Relaxed structures from a DFT study of these cases:
- an In vacancy with added 2 H near the interface of amorphous HfO2 on amorphous In3GaZn2O8
- an In vacancy near the interface of amorphous HfO2 on amorphous In3GaZn2O8

They can include metastable forms and reference structures, such as a clean host or a free molecule. Learned potentials proposed many of the starting structures, and made any amorphous part.

A periodic cell (Ga10H2Hf40In29O160Zn20, charge +3, net moment 2 μB), relaxed in HSE06:
261
Lattice="11 0 0 0 11 0 0 0 26.6804" pbc="T T T"
In 1.706 9.231 0.242
O 4.332 5.772 0.34
O 5.031 0.034 0.531
Ga 0.823 4.071 0.746
O 3.459 8.28 0.74
In 9.639 1.814 0.944
O 10.511 5.398 0.938
Zn 5.031 1.901 1.064
O 0.4 7.791 1.136
O 7.002 5.31 1.434
Zn 6.891 7.392 1.409
O 7.412 9.644 1.461
O 8.847 7.349 1.59
In 9.577 9.409 1.78
In 1.901 0.945 1.859
O 0.58 2.587 1.919
In 4.843 9.514 1.944
O 0.663 10.235 1.874
O 1.93 5.057 1.979
Zn 7.17 0.438 2.144
In 3.646 6.531 2.113
In 8.875 5.268 2.328
O 3.535 2.162 2.392
Zn 5.896 4.132 2.426
Ga 0.711 6.446 2.4
O 9.187 0.427 2.5
O 6.383 2.279 2.517
O 9.131 3.212 2.793
O 5.376 7.628 2.79
O 3.096 10.427 2.898
Zn 2.989 3.81 3.231
O 2.092 7.34 3.305
O 4.581 5.03 3.481
O 5.768 10.707 3.535
In 1.494 9.258 3.607
O 10.485 5.932 3.674
Zn 4.214 0.868 3.779
Zn 7.725 2.343 3.932
O 10.218 9.102 3.884
In 10.958 3.376 3.968
O 7.883 5.652 4.235
O 0.585 1.313 4.332
In 9.91 0.111 4.52
In 5.773 6.565 4.651
In 9.239 7.387 4.668
O 1.834 3.914 4.764
O 7.988 0.637 5.019
O 7.276 8.062 5.035
In 6.601 9.93 5.295
O 3.481 1.428 5.449
O 7.028 3.05 5.655
O 9.77 3.654 5.656
O 3.808 6.905 5.693
O 1.813 9.405 5.66
Ga 8.091 4.596 5.762
In 2.585 5.239 6.127
In 1.508 1.2 6.19
O 6.277 5.398 6.326
O 4.677 9.753 6.306
Ga 3.28 8.519 6.366
O 10.039 7.885 6.547
O 10.624 0.041 6.579
Zn 5.373 3.599 6.699
Ga 4.25 0.486 6.817
In 7.575 1.429 6.971
Zn 0.359 9.231 6.971
O 7.247 10.387 7.277
O 8.774 5.342 7.427
O 0.954 5.421 7.37
O 5.512 1.66 7.45
O 3.788 4.295 7.534
In 10.495 3.916 7.664
O 2.724 0.372 7.837
O 0.803 2.24 7.933
Ga 9.309 7.043 7.94
O 8.985 2.345 8.131
Zn 6.84 5.888 8.07
O 2.606 8.187 8.112
O 5.011 7.467 8.478
In 10.297 0.643 8.564
Zn 1.442 6.705 8.656
O 7.695 7.507 8.737
O 0.491 9.732 8.961
In 7.011 9.501 9.081
O 6.251 4.434 9.195
In 2.693 9.895 9.346
Zn 5.38 1.194 9.423
Zn 2.086 1.921 9.365
O 10.579 7.098 9.38
In 4.214 4.347 9.579
O 4.913 7.188 9.637
O 8.953 10.123 9.708
O 4.844 10.295 9.673
O 7.202 1.398 9.829
O 9.966 4.289 9.797
O 3.955 2.361 9.883
In 7.957 3.419 9.866
O 2.626 5.849 10.154
Ga 10.296 8.907 10.196
O 10.417 1.186 10.537
H 3.118 6.624 10.451
O 2.354 0.377 10.75
Ga 9.807 5.927 10.812
O 1.662 3.03 11.109
O 6.556 9.032 11.093
In 8.467 0.649 11.267
O 8.041 5.362 11.301
O 9.223 7.755 11.362
In 10.645 3.028 11.645
O 3.36 8.789 11.644
Ga 5.071 10.042 11.606
In 7.159 7.163 11.668
Zn 0.77 0.34 11.823
O 8.558 2.738 11.827
In 3.57 1.895 11.93
O 4.05 4.149 11.937
H 3.888 7.997 11.89
O 0.145 9.451 11.859
In 2.049 4.813 12.131
O 10.941 5.31 12.142
O 5.409 0.826 12.209
O 5.268 6.827 12.54
In 1.508 8.341 12.947
Zn 8.09 4.213 12.999
O 8.186 10.616 13.004
O 10.846 1.431 13.134
Ga 4.954 5.145 13.202
In 9.302 8.853 13.187
O 2.24 6.462 13.436
O 2.639 0.988 13.551
O 5.158 9.795 13.588
O 6.359 4.122 13.719
O 7.711 7.623 13.836
O 1.193 3.862 13.895
O 10.749 7.614 13.963
Zn 5.812 8.011 14.086
Hf 6.331 0.401 14.246
O 9.307 4.64 14.398
Hf 0.107 5.637 14.407
Zn 3.413 10.405 14.447
Zn 9.778 0.72 14.749
Hf 1.19 1.987 14.709
O 2.349 8.757 14.772
O 4.308 5.286 14.945
O 5.236 1.925 15.049
O 0.483 10.882 15.338
O 8.032 0.439 15.379
Zn 8.299 6.731 15.513
Hf 3.136 6.94 15.473
O 10.442 2.406 15.658
Hf 5.85 3.912 15.731
O 4.906 7.927 15.735
O 1.524 5.805 15.949
O 5.745 10.705 16.081
O 2.464 2.425 16.211
O 10.043 6 16.229
O 7.526 2.831 16.317
O 6.966 5.479 16.324
O 3.061 10.793 16.334
Hf 9.294 3.906 16.423
Hf 1.352 9.731 16.724
Hf 4.333 1.262 16.846
O 7.669 7.984 16.967
Hf 5.82 8.954 17.241
Hf 7.813 0.977 17.332
O 4.71 3.398 17.289
O 2.485 7.825 17.311
O 10.805 8.312 17.39
O 0.106 4.115 17.604
Hf 0.632 6.434 17.718
O 9.479 10.719 17.651
Hf 1.981 3.336 17.916
O 8.63 4.678 18.18
O 5.953 1.284 18.271
O 9.228 2.104 18.257
Hf 7.083 6.033 18.324
Hf 9.036 8.837 18.328
O 5.33 7.404 18.44
O 4.497 9.907 18.531
O 7.218 10.051 18.491
O 1.277 10.689 18.482
O 3.365 1.925 18.663
O 2.167 5.174 18.742
O 0.888 2.143 19.124
Hf 10.475 0.579 19.251
O 5.985 4.818 19.292
Hf 5.245 3.014 19.442
Hf 3.623 8.155 19.425
Hf 10.03 3.698 19.453
O 10.668 5.884 19.515
O 8.34 7.214 19.461
O 1.494 7.719 19.75
O 10.015 9.511 19.98
Hf 5.889 10.709 20.043
Hf 2.496 0.694 20.084
O 6.82 2.438 20.493
O 4.509 1.043 20.709
O 9.82 1.961 20.709
O 8.677 4.528 20.713
Hf 1.52 5.787 20.668
O 3.621 6.569 20.67
O 2.707 9.722 20.737
O 5.064 9.044 20.913
O 0.636 0.201 21.002
O 0.467 4.005 21.037
O 4.317 3.698 21.148
Hf 9.279 6.364 21.144
Hf 0.698 9.086 21.197
O 7.33 10.646 21.369
O 2.299 1.942 21.705
O 0.094 6.989 21.883
Hf 7.475 3.486 21.994
Hf 0.317 2.155 22.08
O 8.02 7.622 22.092
Hf 4.393 5.497 22.243
O 6.408 5.21 22.396
O 2.252 5.64 22.551
Hf 3.89 9.143 22.608
Hf 4.147 2.157 22.654
Hf 8.198 9.533 22.667
O 1.95 8.567 22.821
O 10.21 9.414 22.791
O 4.202 0.041 23.117
O 8.857 5.375 23.072
O 6.187 2.358 23.255
O 8.874 2.627 23.283
O 4.786 7.379 23.28
O 4.028 4.05 23.637
O 0.589 0.683 23.713
O 0.414 3.257 23.815
Hf 7.261 6.586 23.802
Hf 1.34 6.871 23.833
O 7.279 8.642 24.27
O 8.604 10.916 24.264
O 3.2 1.829 24.557
Hf 9.704 4.221 24.551
Hf 7.52 1.711 24.68
Hf 10.506 10.259 24.683
O 6.131 0.193 24.943
O 10.929 5.914 24.921
O 3.732 9.205 24.854
O 5.75 5.812 25.003
O 2.799 6.31 25.059
Hf 1.161 1.916 25.243
O 0.575 8.508 25.24
Hf 4.123 0.123 25.254
O 8.038 3.503 25.502
O 8.414 6.244 25.491
Hf 3.839 4.344 25.604
Hf 4.481 7.393 25.589
Hf 7.29 9.879 26.055
O 10.837 0.589 26.186
O 10.59 3.136 26.211
O 9.296 9.152 26.223
O 2.165 3.5 26.294
Zn 6.757 4.696 26.3
O 5.273 3.198 26.379
Hf 10.024 7.115 26.365
O 2.365 0.281 26.487
O 6.023 8.31 26.562
O 7.926 0.959 26.664

A periodic cell (Ga10H2Hf40In29O160Zn20, charge +2, net moment 1 μB), relaxed in HSE06:
261
Lattice="11 0 0 0 11 0 0 0 26.6804" pbc="T T T"
In 1.713 9.228 0.246
O 4.337 5.77 0.329
O 5.045 0.025 0.521
Ga 0.825 4.068 0.745
O 3.468 8.275 0.725
O 10.511 5.393 0.926
In 9.635 1.812 0.953
Zn 5.061 1.889 1.072
O 0.404 7.784 1.124
O 7.014 5.298 1.431
Zn 6.898 7.382 1.408
O 7.418 9.65 1.463
O 8.851 7.344 1.574
In 9.588 9.4 1.785
In 1.908 0.94 1.863
O 0.589 2.581 1.913
In 4.855 9.506 1.937
O 0.675 10.226 1.873
O 1.936 5.053 1.97
In 3.657 6.523 2.107
Zn 7.188 0.418 2.216
In 8.887 5.26 2.332
O 3.549 2.155 2.385
Zn 5.923 4.12 2.443
Ga 0.724 6.447 2.395
O 9.2 0.414 2.506
O 6.403 2.266 2.538
O 9.139 3.198 2.784
O 5.385 7.621 2.777
O 3.108 10.418 2.88
Zn 3.007 3.805 3.233
O 2.105 7.347 3.279
O 4.592 5.027 3.459
O 5.77 10.689 3.544
In 1.511 9.259 3.623
O 10.496 5.936 3.662
Zn 4.22 0.857 3.778
O 10.231 9.092 3.877
Zn 7.74 2.358 3.975
In 10.976 3.354 3.967
O 7.898 5.634 4.227
O 0.593 1.29 4.323
In 9.914 0.093 4.538
In 5.777 6.561 4.648
In 9.255 7.376 4.675
O 1.848 3.915 4.755
O 7.992 0.626 5.03
O 7.293 8.061 4.993
In 6.606 9.915 5.312
O 3.46 1.375 5.437
O 9.784 3.64 5.635
O 7.052 3.046 5.7
O 3.809 6.889 5.67
O 1.847 9.388 5.663
Ga 8.098 4.598 5.778
In 2.606 5.216 6.147
In 1.506 1.166 6.197
O 6.304 5.43 6.314
O 4.689 9.725 6.32
Ga 3.306 8.482 6.4
O 10.074 7.873 6.537
O 10.647 0.006 6.575
Ga 4.243 0.459 6.814
Zn 5.459 3.631 6.871
In 7.561 1.397 7.009
Zn 0.411 9.2 6.997
O 7.236 10.35 7.284
O 5.499 1.626 7.442
O 8.809 5.324 7.412
O 0.957 5.418 7.367
In 10.508 3.9 7.649
O 3.791 4.312 7.566
O 2.728 0.366 7.849
O 0.814 2.23 7.926
Ga 9.351 7.012 7.926
O 9.021 2.309 8.11
Zn 6.792 5.957 8.071
O 2.568 8.202 8.11
In 10.299 0.61 8.563
Zn 1.451 6.69 8.672
O 7.762 7.486 8.733
O 6.306 4.249 8.929
O 5.126 7.47 8.91
O 0.476 9.733 8.979
In 6.886 9.403 9.055
Zn 2.126 1.974 9.344
Zn 5.351 1.25 9.424
O 10.585 7.089 9.389
In 2.7 9.891 9.366
In 4.296 4.489 9.591
O 8.895 10.099 9.676
O 4.825 10.349 9.696
O 7.189 1.404 9.787
In 7.978 3.399 9.821
O 9.965 4.285 9.795
O 3.967 2.471 9.893
O 5.278 6.64 9.915
O 2.592 5.91 10.178
Ga 10.238 8.891 10.174
H 3.153 6.66 10.412
O 10.379 1.172 10.533
O 2.35 0.415 10.741
Ga 9.755 5.925 10.808
O 1.639 3.05 11.111
O 6.564 9.095 11.134
In 8.415 0.616 11.223
O 7.971 5.336 11.252
O 9.139 7.728 11.327
In 7.009 7.131 11.512
In 10.621 3.019 11.627
Ga 5.063 10.085 11.615
O 3.342 8.835 11.652
Zn 0.741 0.331 11.776
O 8.537 2.727 11.817
O 0.095 9.442 11.84
In 3.557 1.944 11.919
H 3.863 8.035 11.884
O 4.033 4.195 11.959
In 2.022 4.852 12.096
O 10.897 5.319 12.142
O 5.405 0.867 12.222
O 5.229 6.863 12.626
In 1.466 8.357 12.943
Zn 8.058 4.218 12.971
O 8.183 10.643 13.008
O 10.866 1.431 13.122
In 9.224 8.818 13.135
Ga 4.921 5.173 13.241
O 2.208 6.482 13.437
O 2.654 1.032 13.559
O 5.151 9.835 13.608
O 6.336 4.143 13.735
O 1.187 3.89 13.89
O 7.689 7.611 13.851
O 10.711 7.623 13.947
Zn 5.827 8.049 14.094
Hf 6.334 0.426 14.239
O 9.273 4.655 14.388
Hf 0.083 5.652 14.389
Zn 3.394 10.43 14.433
Zn 9.78 0.724 14.704
Hf 1.187 2.019 14.689
O 2.321 8.782 14.765
O 4.282 5.294 14.988
O 5.23 1.938 15.063
O 0.486 10.912 15.349
O 8.042 0.462 15.371
Zn 8.285 6.733 15.497
Hf 3.121 6.961 15.463
O 10.428 2.425 15.635
Hf 5.837 3.922 15.74
O 4.887 7.96 15.738
O 1.507 5.829 15.938
O 5.779 10.734 16.105
O 2.456 2.423 16.213
O 10.03 6.003 16.227
O 7.514 2.842 16.328
O 6.953 5.488 16.334
O 3.075 10.788 16.337
Hf 9.285 3.913 16.407
Hf 1.348 9.749 16.711
Hf 4.335 1.264 16.849
O 7.66 7.986 16.977
Hf 5.816 8.962 17.238
Hf 7.805 0.975 17.32
O 4.696 3.404 17.302
O 2.481 7.831 17.312
O 10.802 8.319 17.387
O 0.104 4.118 17.597
O 9.474 10.719 17.647
Hf 0.624 6.439 17.704
Hf 1.981 3.339 17.911
O 8.628 4.68 18.178
O 5.95 1.292 18.282
O 9.225 2.102 18.255
Hf 7.083 6.039 18.323
Hf 9.033 8.84 18.324
O 5.327 7.412 18.443
O 4.495 9.915 18.536
O 7.219 10.056 18.501
O 1.275 10.697 18.482
O 3.359 1.927 18.667
O 2.162 5.181 18.737
O 0.883 2.15 19.123
Hf 10.47 0.583 19.245
O 5.983 4.825 19.294
Hf 5.241 3.02 19.44
Hf 10.027 3.699 19.441
Hf 3.618 8.162 19.417
O 10.667 5.887 19.512
O 8.342 7.217 19.463
O 1.491 7.726 19.753
O 10.012 9.515 19.98
Hf 5.89 10.717 20.043
Hf 2.492 0.698 20.084
O 6.816 2.445 20.498
O 4.506 1.049 20.712
O 9.816 1.964 20.706
O 8.676 4.529 20.708
Hf 1.518 5.791 20.66
O 3.619 6.576 20.666
O 2.705 9.728 20.736
O 5.064 9.05 20.913
O 0.632 0.206 21.002
O 0.462 4.01 21.035
O 4.307 3.704 21.145
Hf 9.282 6.363 21.138
Hf 0.696 9.091 21.194
O 7.325 10.65 21.378
O 2.295 1.946 21.707
O 0.093 6.991 21.882
Hf 7.479 3.491 21.994
Hf 0.311 2.161 22.078
O 8.024 7.622 22.091
Hf 4.391 5.502 22.238
O 6.406 5.213 22.391
O 2.252 5.642 22.545
Hf 3.891 9.147 22.603
Hf 4.146 2.162 22.65
Hf 8.199 9.533 22.668
O 1.952 8.569 22.818
O 10.212 9.413 22.791
O 4.199 0.045 23.113
O 8.856 5.369 23.067
O 6.188 2.363 23.253
O 8.881 2.626 23.279
O 4.787 7.38 23.274
O 4.03 4.055 23.634
O 0.587 0.686 23.713
O 0.416 3.259 23.815
Hf 7.264 6.586 23.799
Hf 1.342 6.874 23.829
O 7.28 8.643 24.27
O 8.609 10.916 24.258
O 3.203 1.834 24.555
Hf 9.706 4.223 24.552
Hf 7.525 1.71 24.675
Hf 10.508 10.258 24.685
O 3.742 9.208 24.847
O 6.135 0.195 24.934
O 10.932 5.915 24.914
O 5.755 5.812 24.999
O 2.803 6.312 25.052
Hf 1.16 1.914 25.244
O 0.58 8.51 25.237
Hf 4.127 0.126 25.251
O 8.035 3.507 25.491
O 8.419 6.24 25.482
Hf 3.842 4.339 25.602
Hf 4.486 7.393 25.585
Hf 7.291 9.889 26.064
O 10.841 0.585 26.188
O 10.588 3.13 26.208
O 9.297 9.153 26.219
O 2.163 3.503 26.285
Zn 6.754 4.691 26.3
O 5.273 3.189 26.38
Hf 10.025 7.115 26.363
O 2.371 0.282 26.483
O 7.934 0.962 26.65
O 6.031 8.307 26.562

A periodic cell (Ga10H2Hf40In29O160Zn20, charge +1), relaxed in HSE06:
261
Lattice="11 0 0 0 11 0 0 0 26.6804" pbc="T T T"
In 1.708 9.227 0.239
O 4.333 5.773 0.328
O 5.035 0.029 0.509
Ga 0.821 4.069 0.741
O 3.463 8.277 0.715
O 10.503 5.394 0.927
In 9.639 1.813 0.95
Zn 5.071 1.885 1.07
O 0.394 7.789 1.122
O 7.018 5.303 1.428
Zn 6.893 7.384 1.4
O 7.408 9.664 1.461
O 8.844 7.349 1.565
In 9.582 9.398 1.784
In 1.906 0.946 1.852
O 0.587 2.582 1.905
In 4.856 9.513 1.925
O 0.671 10.231 1.86
O 1.93 5.061 1.958
In 3.65 6.529 2.103
Zn 7.203 0.43 2.246
O 3.55 2.162 2.376
Zn 5.907 4.128 2.421
In 8.881 5.277 2.352
Ga 0.718 6.451 2.392
O 9.211 0.411 2.488
O 6.414 2.282 2.525
O 9.149 3.216 2.779
O 5.378 7.628 2.757
O 3.104 10.422 2.864
Zn 3.001 3.81 3.224
O 2.099 7.358 3.266
O 4.587 5.034 3.442
O 5.76 10.707 3.528
In 1.498 9.268 3.606
O 10.491 5.96 3.665
Zn 4.207 0.863 3.772
O 10.226 9.1 3.877
Zn 7.739 2.44 3.979
In 10.963 3.373 3.994
O 7.894 5.645 4.249
O 0.583 1.31 4.32
In 9.908 0.106 4.533
In 5.782 6.581 4.631
O 1.843 3.934 4.737
In 9.248 7.389 4.698
O 7.289 8.103 4.912
O 7.989 0.688 4.973
In 6.611 9.946 5.287
O 3.455 1.353 5.434
O 9.753 3.675 5.649
O 3.819 6.894 5.627
O 1.823 9.393 5.638
O 7.032 3.106 5.704
Ga 8.064 4.67 5.864
In 2.632 5.211 6.149
In 1.506 1.152 6.192
O 6.313 5.53 6.342
O 4.704 9.705 6.305
Ga 3.29 8.48 6.357
O 9.958 7.91 6.588
O 10.653 10.997 6.56
Ga 4.238 0.431 6.811
Zn 5.488 3.619 6.928
In 7.582 1.449 6.965
Zn 0.387 9.162 6.993
O 7.347 10.385 7.2
O 0.966 5.439 7.327
O 5.517 1.561 7.426
O 3.809 4.305 7.546
O 8.811 5.344 7.473
In 10.526 3.94 7.648
O 2.722 0.331 7.836
O 0.834 2.242 7.905
Ga 9.176 7.06 7.973
O 2.539 8.171 8.029
O 9.05 2.296 8.1
Zn 6.357 6.108 8.132
In 10.337 0.616 8.549
Zn 1.422 6.677 8.681
O 6.349 4.062 8.79
O 7.575 7.619 8.762
O 0.432 9.717 8.97
In 6.94 9.678 9.052
Zn 2.149 2 9.331
In 2.637 9.848 9.344
Zn 5.367 1.328 9.429
O 10.505 7.096 9.378
In 4.357 4.564 9.6
O 5.255 6.442 9.687
O 8.912 10.114 9.72
O 4.888 10.311 9.669
O 7.223 1.264 9.758
In 8.017 3.397 9.759
O 10.034 4.263 9.789
O 3.981 2.527 9.878
O 2.535 5.897 10.174
Ga 10.217 8.871 10.206
H 3.05 6.693 10.415
O 10.461 1.188 10.514
O 2.374 0.45 10.697
Ga 9.747 5.907 10.806
In 6.794 6.962 10.983
O 2.643 8.482 11.046
O 1.673 3.059 11.122
In 8.537 0.69 11.244
O 7.981 5.258 11.167
O 6.544 9.116 11.235
O 9.018 7.686 11.304
In 10.668 3.038 11.631
Ga 4.967 10.159 11.613
Zn 0.795 0.302 11.783
O 8.572 2.738 11.779
In 3.537 1.992 11.912
O 10.976 9.453 11.905
H 7.2 9.565 11.868
O 4.046 4.181 12.007
In 2.058 4.891 12.065
O 10.901 5.307 12.142
O 3.462 9.11 12.081
O 5.368 0.897 12.211
O 5.565 6.745 12.65
O 7.977 10.488 12.803
Zn 8.066 4.242 12.941
In 1.44 8.288 12.91
O 10.844 1.394 13.118
In 9.223 8.716 13.131
Ga 5.025 5.129 13.229
O 2.636 1.005 13.53
O 2.23 6.441 13.483
O 6.372 3.995 13.735
O 5.197 9.867 13.68
O 1.206 3.855 13.858
O 10.734 7.527 13.924
Zn 5.886 8.035 14.037
Hf 6.332 0.434 14.221
O 7.776 7.892 14.241
O 9.281 4.625 14.384
Hf 0.11 5.591 14.399
Zn 3.367 10.37 14.379
Hf 1.222 2.003 14.671
Zn 9.85 0.717 14.764
O 2.262 8.739 14.783
O 4.352 5.287 14.974
O 5.185 1.903 15.075
O 8.09 0.426 15.263
Hf 3.137 6.93 15.439
O 0.535 10.917 15.373
O 10.464 2.429 15.64
Zn 8.35 6.729 15.591
Hf 5.845 3.886 15.734
O 4.884 7.969 15.701
O 1.544 5.772 15.966
O 2.466 2.394 16.213
O 10.06 5.951 16.25
O 5.905 10.778 16.185
O 7.516 2.769 16.31
O 7.003 5.418 16.342
O 3.128 10.734 16.314
Hf 9.268 3.874 16.407
Hf 1.385 9.708 16.696
Hf 4.353 1.225 16.863
O 7.629 7.9 17.099
Hf 5.812 8.924 17.219
Hf 7.783 0.891 17.262
O 4.722 3.37 17.312
O 2.497 7.802 17.325
O 10.805 8.284 17.389
O 0.097 4.08 17.615
O 9.469 10.669 17.614
Hf 0.638 6.409 17.708
Hf 1.972 3.31 17.904
O 9.214 2.046 18.239
O 8.622 4.634 18.193
O 5.966 1.27 18.316
Hf 7.089 6.013 18.333
Hf 9.035 8.802 18.341
O 5.303 7.382 18.434
O 4.501 9.892 18.526
O 7.229 10.023 18.515
O 1.286 10.664 18.475
O 3.357 1.909 18.669
O 2.167 5.142 18.752
O 0.882 2.113 19.119
Hf 10.466 0.551 19.218
O 5.97 4.815 19.314
Hf 5.243 3.002 19.44
Hf 10.016 3.655 19.436
Hf 3.611 8.136 19.397
O 10.671 5.856 19.518
O 8.351 7.173 19.496
O 1.482 7.698 19.755
O 10.006 9.498 19.985
Hf 5.897 10.702 20.031
Hf 2.489 0.676 20.077
O 6.808 2.441 20.521
O 4.504 1.031 20.712
O 9.815 1.922 20.694
O 8.687 4.495 20.722
Hf 1.515 5.761 20.66
O 3.611 6.564 20.669
O 2.706 9.704 20.731
O 5.068 9.034 20.907
O 0.631 0.18 20.991
O 0.457 3.977 21.037
O 4.296 3.689 21.148
Hf 9.288 6.33 21.147
Hf 0.699 9.071 21.19
O 7.32 10.639 21.383
O 2.291 1.922 21.705
O 0.094 6.97 21.891
Hf 7.47 3.487 22.006
Hf 0.306 2.131 22.066
O 8.038 7.606 22.1
Hf 4.385 5.487 22.231
O 6.4 5.211 22.39
O 2.247 5.622 22.549
Hf 4.143 2.147 22.642
Hf 3.894 9.134 22.587
Hf 8.201 9.521 22.664
O 1.952 8.555 22.815
O 10.216 9.402 22.791
O 4.2 0.031 23.108
O 8.843 5.351 23.076
O 6.181 2.357 23.264
O 8.882 2.608 23.275
O 4.785 7.37 23.273
O 4.03 4.045 23.635
O 0.592 0.67 23.709
O 0.413 3.241 23.805
Hf 7.256 6.584 23.799
Hf 1.338 6.863 23.823
O 7.271 8.642 24.265
O 8.609 10.907 24.253
O 3.2 1.823 24.548
Hf 9.712 4.205 24.543
Hf 7.527 1.702 24.672
Hf 10.506 10.25 24.681
O 3.735 9.2 24.841
O 6.134 0.189 24.93
O 10.925 5.905 24.91
O 5.75 5.807 25.001
O 2.8 6.306 25.05
Hf 4.123 0.116 25.242
Hf 1.161 1.907 25.237
O 0.576 8.501 25.233
O 8.035 3.505 25.481
O 8.406 6.253 25.484
Hf 3.843 4.34 25.601
Hf 4.481 7.392 25.581
Hf 7.291 9.89 26.062
O 10.838 0.583 26.178
O 10.588 3.129 26.203
O 9.294 9.151 26.216
O 2.16 3.501 26.279
Zn 6.763 4.693 26.297
O 5.274 3.197 26.387
Hf 10.019 7.109 26.36
O 2.366 0.279 26.473
O 7.938 0.965 26.64
O 6.027 8.311 26.556
